Relaxed structures: I4/mmm Ca4Sb2O(001) on P63/mmc MoSe2(0001)

5 cells of Ca4Sb2O(001) on 12 of MoSe2(0001), with [1-10] along [11-20]; the film is strained by +4.0% and +0.0% in the plane and −0.9% along its normal. The learned potential PET-MAD placed the film on the substrate, for up to three pairs of terminations. DFT then relaxed up to 6 Å on each side of the interface, with the rest of the substrate held and the rest of the film rigid, and the same atoms of each slab alone.

The interface (60 Ca, 48 Mo, 15 O, 30 Sb and 96 Se atoms), relaxed in r2SCAN+rVV10:
249
Lattice="6.6199 0 0 -3.31 17.1991 0 0 0 60.48" pbc="T T F"
Se 1.66 0.955 6.582
Se 4.97 0.955 6.582
Se 0.005 3.822 6.582
Se 3.315 3.822 6.582
Se 1.66 6.688 6.582
Se 4.97 6.688 6.582
Se 0.005 9.555 6.582
Se 3.315 9.555 6.582
Se -1.65 12.421 6.582
Se 1.66 12.421 6.582
Se 0.005 15.288 6.582
Se 3.315 15.288 6.582
Mo 0.003 1.91 8.236
Mo 3.313 1.91 8.236
Mo 1.658 4.777 8.236
Mo 4.968 4.777 8.236
Mo 0.003 7.643 8.236
Mo 3.313 7.643 8.236
Mo -1.652 10.51 8.236
Mo 1.658 10.51 8.236
Mo 0.003 13.376 8.236
Mo 3.313 13.376 8.236
Mo -1.652 16.243 8.236
Mo 1.658 16.243 8.236
Se 1.657 0.954 9.885
Se 4.967 0.954 9.885
Se 0.002 3.82 9.885
Se 3.312 3.82 9.885
Se 1.657 6.687 9.885
Se 4.967 6.687 9.885
Se 0.002 9.553 9.885
Se 3.312 9.553 9.885
Se -1.653 12.42 9.885
Se 1.657 12.42 9.885
Se 0.002 15.286 9.885
Se 3.312 15.286 9.885
Se 0 1.911 13.17
Se 3.31 1.911 13.17
Se 1.655 4.777 13.17
Se 4.965 4.777 13.17
Se 0 7.644 13.17
Se 3.31 7.644 13.17
Se -1.655 10.511 13.17
Se 1.655 10.511 13.17
Se 0 13.377 13.17
Se 3.31 13.377 13.17
Se -1.655 16.244 13.17
Se 1.655 16.244 13.17
Mo 1.655 0.956 14.829
Mo 4.965 0.956 14.829
Mo 0 3.822 14.829
Mo 3.31 3.822 14.829
Mo 1.655 6.689 14.829
Mo 4.965 6.689 14.829
Mo 0 9.555 14.829
Mo 3.31 9.555 14.829
Mo -1.655 12.422 14.829
Mo 1.655 12.422 14.829
Mo 0 15.288 14.829
Mo 3.31 15.288 14.829
Se 0 1.911 16.489
Se 3.31 1.911 16.489
Se 1.655 4.777 16.489
Se 4.965 4.777 16.489
Se 0 7.644 16.489
Se 3.31 7.644 16.489
Se -1.655 10.511 16.489
Se 1.655 10.511 16.489
Se 0 13.377 16.489
Se 3.31 13.377 16.489
Se -1.655 16.244 16.489
Se 1.655 16.244 16.489
Se 1.655 0.956 19.733
Se 4.965 0.956 19.733
Se 0 3.822 19.733
Se 3.31 3.822 19.733
Se 1.655 6.689 19.733
Se 4.965 6.689 19.733
Se 0 9.555 19.733
Se 3.31 9.555 19.733
Se -1.655 12.422 19.733
Se 1.655 12.422 19.733
Se 0 15.288 19.733
Se 3.31 15.288 19.733
Mo 0 1.911 21.392
Mo 3.31 1.911 21.392
Mo 1.655 4.777 21.392
Mo 4.965 4.777 21.392
Mo 0 7.644 21.392
Mo 3.31 7.644 21.392
Mo -1.655 10.511 21.392
Mo 1.655 10.511 21.392
Mo 0 13.377 21.392
Mo 3.31 13.377 21.392
Mo -1.655 16.244 21.392
Mo 1.655 16.244 21.392
Se 1.655 0.956 23.052
Se 4.965 0.956 23.052
Se 0 3.822 23.052
Se 3.31 3.822 23.052
Se 1.655 6.689 23.052
Se 4.965 6.689 23.052
Se 0 9.555 23.052
Se 3.31 9.555 23.052
Se -1.655 12.422 23.052
Se 1.655 12.422 23.052
Se 0 15.288 23.052
Se 3.31 15.288 23.052
Se 0.006 1.926 26.319
Se 3.304 1.933 26.331
Se 1.656 4.781 26.343
Se 4.967 4.782 26.347
Se -0.008 7.638 26.342
Se 3.318 7.63 26.324
Se -1.643 10.511 26.321
Se 1.65 10.491 26.284
Se -0.012 13.388 26.298
Se 3.322 13.374 26.27
Se -1.644 16.27 26.311
Se 1.652 16.253 26.277
Mo 1.662 12.419 27.913
Mo 3.303 15.285 27.925
Mo 4.97 0.949 27.955
Mo 1.649 0.972 27.988
Mo 0.001 3.818 27.998
Mo 3.314 3.832 28.003
Mo 1.658 6.697 27.985
Mo 4.96 6.686 28.01
Mo 0.014 9.56 27.985
Mo 3.304 9.558 27.952
Mo -1.665 12.435 27.968
Mo 0.017 15.301 27.959
Se -0.017 1.898 29.644
Se 3.306 7.668 29.647
Se -1.661 10.523 29.634
Se 1.669 10.535 29.602
Se 0.02 13.38 29.612
Se 3.288 13.387 29.589
Se -1.664 16.234 29.619
Se 1.673 16.237 29.597
Se 3.327 1.904 29.65
Se 1.65 4.79 29.663
Se 4.972 4.769 29.674
Se 0.004 7.653 29.665
Ca 1.013 6.424 32.601
Ca 4.313 2.982 32.653
Ca 4.336 9.853 32.693
Ca 0.993 13.291 32.691
Ca -2.28 16.732 32.696
Sb 1.018 2.984 33.02
Sb 4.324 6.418 33.027
Sb 1.009 9.839 33.036
Sb -2.289 13.293 33.037
Sb 1.006 16.746 33.037
Ca 2.667 1.268 35.247
Ca 5.975 1.262 35.238
O 4.324 2.977 35.196
Ca -0.636 4.698 35.236
Ca 2.669 4.705 35.238
O 1.014 6.416 35.23
Ca -0.641 8.123 35.249
Ca 2.663 8.129 35.244
O 4.324 9.856 35.2
Ca 2.67 11.573 35.241
O 1.014 13.294 35.194
Ca 2.669 15.015 35.239
O -2.297 16.736 35.196
Ca -0.64 11.57 35.252
Ca -0.641 15.017 35.252
Sb 1.014 2.976 37.485
Sb 4.324 6.416 37.485
Sb 1.014 9.856 37.485
Sb -2.296 13.296 37.485
Sb 1.014 16.735 37.485
Ca 4.323 2.976 37.895
Ca 1.013 6.416 37.895
Ca 4.323 9.856 37.895
Ca 1.013 13.296 37.895
Ca -2.297 16.735 37.895
Ca 1.013 2.978 40.659
Ca 4.323 6.418 40.659
Ca 1.013 9.857 40.659
Ca -2.297 13.297 40.659
Ca 1.013 16.737 40.659
Sb 4.322 2.976 41.07
Sb 1.012 6.416 41.07
Sb 4.322 9.856 41.07
Sb 1.012 13.296 41.07
Sb -2.298 16.736 41.07
Ca 2.667 1.256 43.306
Ca 5.979 1.257 43.306
O 1.013 2.978 43.305
Ca -0.643 4.696 43.306
Ca 2.669 4.696 43.306
O 4.323 6.418 43.305
Ca -0.641 8.136 43.306
Ca 2.667 8.136 43.306
O 1.013 9.858 43.305
Ca -0.643 11.575 43.306
Ca 2.669 11.576 43.306
O -2.297 13.297 43.305
Ca -0.641 15.016 43.306
Ca 2.667 15.015 43.306
O 1.013 16.737 43.305
Sb 4.324 2.976 45.542
Sb 1.014 6.416 45.542
Sb 4.324 9.856 45.542
Sb 1.014 13.296 45.542
Sb -2.296 16.735 45.542
Ca 1.013 2.976 45.952
Ca 4.323 6.416 45.952
Ca 1.013 9.856 45.952
Ca -2.297 13.296 45.952
Ca 1.013 16.735 45.952
Ca 4.323 2.978 48.716
Ca 1.013 6.418 48.716
Ca 4.323 9.857 48.716
Ca 1.013 13.297 48.716
Ca -2.297 16.737 48.716
Sb 1.012 2.976 49.127
Sb 4.322 6.416 49.127
Sb 1.012 9.856 49.127
Sb -2.298 13.296 49.127
Sb 1.012 16.736 49.127
Ca 2.67 1.257 51.356
Ca 5.979 1.255 51.356
O 4.323 2.976 51.411
Ca -0.64 4.696 51.356
Ca 2.669 4.695 51.356
O 1.013 6.416 51.411
Ca -0.641 8.135 51.356
Ca 2.67 8.136 51.356
O 4.323 9.856 51.411
Ca -0.64 11.576 51.356
Ca 2.669 11.575 51.356
O 1.013 13.296 51.411
Ca -0.641 15.014 51.356
Ca 2.67 15.016 51.356
O -2.297 16.735 51.411
Sb 1.011 2.975 53.605
Sb 4.321 6.415 53.605
Sb 1.011 9.854 53.605
Sb -2.299 13.294 53.605
Sb 1.012 16.734 53.605
Ca 4.325 2.977 53.834
Ca 1.015 6.417 53.834
Ca 4.325 9.857 53.834
Ca 1.016 13.296 53.834
Ca -2.295 16.736 53.834

The strained slab of I4/mmm Ca4Sb2O(001) alone (60 Ca, 15 O and 30 Sb atoms), relaxed in r2SCAN+rVV10:
105
Lattice="6.6199 0 0 -3.31 17.1991 0 0 0 34.56" pbc="T T F"
Ca 4.325 2.977 6.743
Ca 1.015 6.414 6.747
Ca 4.325 9.851 6.743
Ca 1.014 13.293 6.743
Ca -2.295 16.734 6.742
Sb 1.012 2.976 6.975
Sb 4.322 6.414 6.976
Sb 1.013 9.853 6.975
Sb -2.3 13.293 6.974
Sb 1.012 16.733 6.974
Ca 2.669 1.253 9.227
Ca 5.978 1.252 9.228
O 4.323 2.975 9.17
Ca -0.641 4.692 9.231
Ca 2.668 4.692 9.23
O 1.013 6.414 9.168
Ca -0.642 8.133 9.23
Ca 2.669 8.133 9.23
O 4.322 9.853 9.17
Ca -0.641 11.573 9.228
Ca 2.668 11.572 9.228
O 1.013 13.294 9.167
Ca -0.642 15.012 9.228
Ca 2.669 15.013 9.228
O -2.297 16.733 9.168
Sb 1.013 2.975 11.469
Sb 4.322 6.415 11.469
Sb 1.013 9.854 11.469
Sb -2.297 13.294 11.469
Sb 1.013 16.734 11.469
Ca 4.322 2.975 11.879
Ca 1.012 6.415 11.879
Ca 4.322 9.855 11.879
Ca 1.012 13.294 11.879
Ca -2.298 16.734 11.879
Ca 1.012 2.976 14.643
Ca 4.322 6.416 14.643
Ca 1.012 9.856 14.643
Ca -2.298 13.296 14.643
Ca 1.012 16.736 14.643
Sb 4.321 2.975 15.054
Sb 1.011 6.415 15.054
Sb 4.321 9.855 15.054
Sb 1.011 13.294 15.054
Sb -2.299 16.734 15.054
Ca 2.666 1.255 17.29
Ca 5.978 1.255 17.29
O 1.011 2.977 17.289
Ca -0.644 4.694 17.29
Ca 2.668 4.695 17.29
O 4.321 6.416 17.289
Ca -0.642 8.135 17.29
Ca 2.666 8.134 17.29
O 1.011 9.856 17.289
Ca -0.644 11.574 17.29
Ca 2.668 11.575 17.29
O -2.298 13.296 17.289
Ca -0.642 15.015 17.29
Ca 2.666 15.014 17.29
O 1.011 16.736 17.289
Sb 4.322 2.975 19.526
Sb 1.012 6.415 19.526
Sb 4.322 9.854 19.526
Sb 1.012 13.294 19.526
Sb -2.297 16.734 19.526
Ca 1.012 2.975 19.936
Ca 4.322 6.415 19.936
Ca 1.012 9.855 19.936
Ca -2.298 13.294 19.936
Ca 1.012 16.734 19.936
Ca 4.322 2.976 22.7
Ca 1.012 6.416 22.7
Ca 4.322 9.856 22.7
Ca 1.012 13.296 22.7
Ca -2.298 16.736 22.7
Sb 1.011 2.975 23.111
Sb 4.321 6.415 23.111
Sb 1.011 9.855 23.111
Sb -2.299 13.294 23.111
Sb 1.011 16.734 23.111
Ca 2.669 1.255 25.34
Ca 5.978 1.254 25.34
Ca -0.641 4.695 25.34
Ca 2.668 4.694 25.34
Ca -0.642 8.133 25.34
Ca 2.669 8.135 25.34
Ca -0.641 11.575 25.34
Ca 2.668 11.573 25.34
Ca -0.642 15.013 25.34
Ca 2.669 15.014 25.34
O 4.322 2.975 25.395
O 1.012 6.415 25.395
O 4.322 9.855 25.395
O 1.012 13.294 25.395
O -2.298 16.734 25.395
Sb 1.01 2.974 27.589
Sb 4.32 6.413 27.589
Sb 1.01 9.853 27.589
Sb -2.3 13.293 27.589
Sb 1.01 16.733 27.589
Ca 4.324 2.976 27.818
Ca 1.014 6.415 27.818
Ca 4.324 9.855 27.818
Ca 1.014 13.295 27.818
Ca -2.296 16.735 27.818
